Relaxed structures from a DFT study of one Cl2 molecule on free-standing graphene with a six-atom hole (one ring) whose 6 rim atoms each carry one H

They can include metastable forms, forms that only their symmetry keeps from distorting, and reference structures, such as a clean host or a free molecule. Many lattices were held, and may come from another functional. Learned potentials proposed many of the starting structures, and made any amorphous part.

A sheet (66 C, 2 Cl and 6 H atoms), relaxed in r2SCAN+rVV10:
74
Lattice="14.7365 0 0 -7.3683 12.7622 0 0 0 14" pbc="T T F"
H -0.003 1.811 5.162
H 1.576 0.887 5.347
H 13.154 0.887 5.331
C -0.003 2.875 5.334
C 2.506 1.428 5.411
C 12.225 1.428 5.4
C 2.47 2.815 5.425
C 12.261 2.815 5.418
C -1.225 3.538 5.409
C 1.219 3.538 5.412
C 3.686 0.705 5.506
C 11.045 0.705 5.497
C 4.915 1.405 5.535
C 9.815 1.405 5.53
C 4.912 2.82 5.533
C 9.819 2.82 5.529
C 3.689 3.531 5.504
C 11.042 3.531 5.5
C -1.232 4.95 5.5
C 1.225 4.95 5.502
C 3.684 4.951 5.549
C 11.046 4.951 5.547
C -2.464 5.658 5.55
C -0.003 5.655 5.525
C 6.143 0.691 5.561
C 8.588 0.691 5.558
C 7.365 1.399 5.563
C 7.365 2.822 5.567
C 6.142 3.531 5.567
C 8.588 3.531 5.566
C 6.141 4.945 5.595
C 8.59 4.944 5.594
C 2.457 5.658 5.551
C 4.908 5.656 5.596
C 7.365 5.65 5.62
C 9.823 5.656 5.596
C -2.462 7.071 5.592
C -0.003 7.076 5.572
C 2.455 7.071 5.592
C 4.906 7.069 5.635
C 9.824 7.069 5.636
C -3.686 7.777 5.629
C -1.229 7.782 5.591
C 1.222 7.782 5.591
C 3.679 7.777 5.628
C -3.682 9.198 5.643
C -1.227 9.196 5.6
C 1.22 9.196 5.598
C 3.675 9.198 5.64
C -2.458 9.908 5.612
C -0.003 9.904 5.59
C 2.451 9.908 5.608
C -2.455 11.323 5.585
C -0.003 11.328 5.575
C 2.448 11.323 5.58
C 4.861 11.303 5.649
C -3.685 12.023 5.579
C -1.226 12.036 5.568
C 1.22 12.036 5.566
C 3.678 12.023 5.571
C 7.365 7.072 5.662
C 6.138 7.776 5.674
C 8.592 7.776 5.676
C 6.147 9.191 5.716
C 8.583 9.191 5.719
C -4.902 9.915 5.685
C 4.896 9.915 5.679
C -4.868 11.303 5.659
H -5.798 11.847 5.705
H 5.792 11.846 5.692
C 7.365 9.853 5.757
H 7.365 10.93 5.811
Cl -0.024 1.012 7.724
Cl 7.261 12.101 8.838

A sheet (66 C, 2 Cl and 6 H atoms), relaxed in r2SCAN+rVV10:
74
Lattice="14.7365 0 0 -7.3683 12.7622 0 0 0 14" pbc="T T F"
Cl 5.588 11.736 5.106
C 4.947 11.365 6.799
C 4.919 9.896 6.948
C 3.661 12.075 6.95
C 11.04 0.725 7.028
H 13.171 0.906 6.997
C 12.242 1.449 7.036
C 3.703 9.215 7.019
C 6.147 9.197 7.025
C 2.465 9.932 7.024
C 7.376 9.877 7.032
H 7.371 10.953 6.988
C 2.463 11.362 7.02
C 8.59 0.715 7.125
C 9.81 1.429 7.107
C 9.82 2.841 7.149
C 12.272 2.829 7.127
C -2.449 7.094 7.146
C 0.012 7.1 7.136
C 2.466 7.09 7.129
C 4.914 7.081 7.125
C 7.371 7.083 7.148
C -1.216 7.807 7.134
C 1.239 7.803 7.112
C 3.694 7.791 7.095
C 6.142 7.781 7.105
C 8.597 7.792 7.15
C -1.214 9.224 7.136
C 1.245 9.228 7.079
C 8.586 9.212 7.124
C 0.008 9.934 7.111
C 0.005 11.354 7.129
C 1.226 12.066 7.096
C 6.143 0.713 7.203
C 4.914 1.422 7.247
C 7.362 1.422 7.178
C 4.914 2.837 7.242
C 7.367 2.84 7.194
C 0.001 2.884 7.247
C 3.689 3.545 7.247
C 6.142 3.546 7.214
C 8.592 3.55 7.18
C 11.047 3.549 7.151
C -1.212 3.554 7.176
C -1.221 4.971 7.162
C 1.231 4.97 7.198
C 3.689 4.964 7.204
C 6.143 4.959 7.194
C 8.596 4.963 7.183
C 11.054 4.967 7.164
C -2.452 5.678 7.153
C 0.007 5.678 7.166
C 2.462 5.676 7.181
C 4.912 5.665 7.178
C 7.37 5.666 7.179
C 9.828 5.674 7.173
C 9.828 7.089 7.164
C -3.678 7.8 7.152
C -3.673 9.22 7.16
C -4.897 9.936 7.172
C -2.448 9.93 7.164
C -4.872 11.322 7.241
C -2.449 11.344 7.196
C -1.223 12.057 7.18
C 3.685 0.723 7.289
C 2.495 1.441 7.337
H -0.008 1.808 7.347
C 2.468 2.83 7.29
C 1.218 3.553 7.255
H -5.808 11.852 7.341
C -3.683 12.041 7.251
H 1.564 0.903 7.438
H 5.702 11.799 7.496
Cl 7.122 12.607 8.894

A sheet (66 C, 2 Cl and 6 H atoms), relaxed in r2SCAN+rVV10:
74
Lattice="14.7365 0 0 -7.3683 12.7622 0 0 0 14" pbc="T T F"
H 1.567 0.904 4.853
C 2.482 1.433 5.067
H -0.024 1.803 5.148
H -5.819 11.84 5.148
C 3.669 0.705 5.152
C 4.894 1.406 5.247
C 2.445 2.824 5.152
C -0.024 2.88 5.181
C 1.195 3.545 5.172
C 3.665 3.535 5.247
C 1.205 4.959 5.242
C -4.886 11.301 5.181
C -2.472 11.326 5.242
C -3.701 12.024 5.172
C 6.123 0.693 5.294
C 7.345 1.401 5.339
C 4.889 2.822 5.27
C 7.344 2.825 5.339
C 12.246 2.818 5.338
C -1.241 3.541 5.264
C 6.119 3.533 5.319
C 11.024 3.534 5.339
C 6.119 4.947 5.339
C 8.569 4.947 5.342
C -1.25 4.957 5.28
C 3.662 4.955 5.295
C 11.027 4.954 5.319
C -2.482 5.663 5.305
C -0.023 5.662 5.272
C 2.436 5.664 5.286
C 4.886 5.66 5.339
C 9.803 5.659 5.328
C -2.481 7.076 5.304
C -0.022 7.083 5.302
C 2.435 7.077 5.332
C 9.804 7.072 5.319
C -3.705 7.781 5.305
C -1.248 7.788 5.304
C 1.202 7.788 5.328
C 8.572 7.779 5.339
C -3.7 9.201 5.279
C -1.245 9.201 5.302
C 8.564 9.195 5.337
C -4.922 9.917 5.264
C -2.477 9.911 5.271
C -0.022 9.909 5.328
C -0.022 11.333 5.331
C -1.245 12.039 5.286
C 8.568 0.695 5.374
C 11.028 0.71 5.437
C 9.797 1.409 5.393
C 12.212 1.434 5.414
C 9.8 2.823 5.363
C 8.568 3.533 5.35
C 7.344 5.653 5.35
C 4.886 7.073 5.374
C 7.345 7.075 5.363
C 3.659 7.781 5.376
C 6.118 7.779 5.393
C 1.201 9.201 5.354
C 3.656 9.201 5.417
C 6.129 9.195 5.437
C 2.432 9.912 5.4
C 7.347 9.858 5.413
C 2.429 11.327 5.417
C 1.2 12.04 5.376
H 13.148 0.898 5.456
C 4.877 9.917 5.469
H 7.352 10.936 5.454
C 4.841 11.302 5.517
C 3.658 12.027 5.469
H 5.773 11.84 5.587
Cl 1.45 0.835 7.54
Cl 0.366 0.217 9.147

A sheet (66 C, 2 Cl and 6 H atoms), relaxed in r2SCAN+rVV10:
74
Lattice="14.7365 0 0 -7.3683 12.7622 0 0 0 14" pbc="T T F"
H 1.582 0.91 5.172
C 2.505 1.444 5.34
H -0.008 1.819 5.325
C 3.689 0.717 5.419
C 2.467 2.833 5.413
C -0.003 2.894 5.399
C 1.216 3.556 5.421
C -4.863 11.31 5.422
H -5.797 11.843 5.357
C -3.679 12.035 5.435
C 4.916 1.417 5.508
C 4.912 2.833 5.53
C 3.687 3.545 5.505
C -1.219 3.554 5.498
C -1.228 4.968 5.535
C 1.227 4.969 5.506
C 0 5.673 5.536
C -3.677 9.212 5.545
C -4.899 9.926 5.516
C -2.454 9.922 5.543
C -2.45 11.337 5.513
C 6.145 0.704 5.557
C 8.591 0.706 5.631
C 7.367 1.412 5.597
C 9.82 1.419 5.642
C 12.236 1.444 5.649
C 7.367 2.836 5.595
C 9.823 2.834 5.612
C 12.268 2.83 5.572
C 6.143 3.544 5.577
C 8.59 3.544 5.603
C 11.046 3.544 5.583
C 3.685 4.966 5.555
C 6.142 4.958 5.596
C 8.592 4.958 5.596
C 11.05 4.965 5.571
C -2.46 5.674 5.565
C 2.458 5.675 5.553
C 4.909 5.67 5.598
C 7.367 5.664 5.606
C 9.825 5.67 5.583
C -2.458 7.087 5.571
C 0 7.094 5.574
C 2.458 7.087 5.602
C 4.909 7.083 5.635
C 7.368 7.086 5.619
C 9.827 7.083 5.577
C -3.682 7.791 5.57
C -1.225 7.799 5.576
C 1.225 7.799 5.602
C 3.682 7.792 5.642
C 6.141 7.79 5.649
C 8.595 7.79 5.594
C -1.223 9.212 5.576
C 1.224 9.212 5.627
C 8.586 9.205 5.589
C 0 9.92 5.602
C 0 11.344 5.603
C -1.223 12.051 5.556
C 1.223 12.051 5.639
C 11.051 0.721 5.679
H 13.172 0.91 5.691
C 3.678 9.212 5.68
C 6.152 9.206 5.69
C 2.455 9.923 5.667
C 4.899 9.928 5.721
C 7.371 9.87 5.667
H 7.376 10.947 5.713
C 2.451 11.338 5.677
C 3.681 12.038 5.716
C 4.864 11.314 5.754
H 5.797 11.853 5.804
Cl 0.849 0.521 7.727
Cl 6.722 12.515 8.828
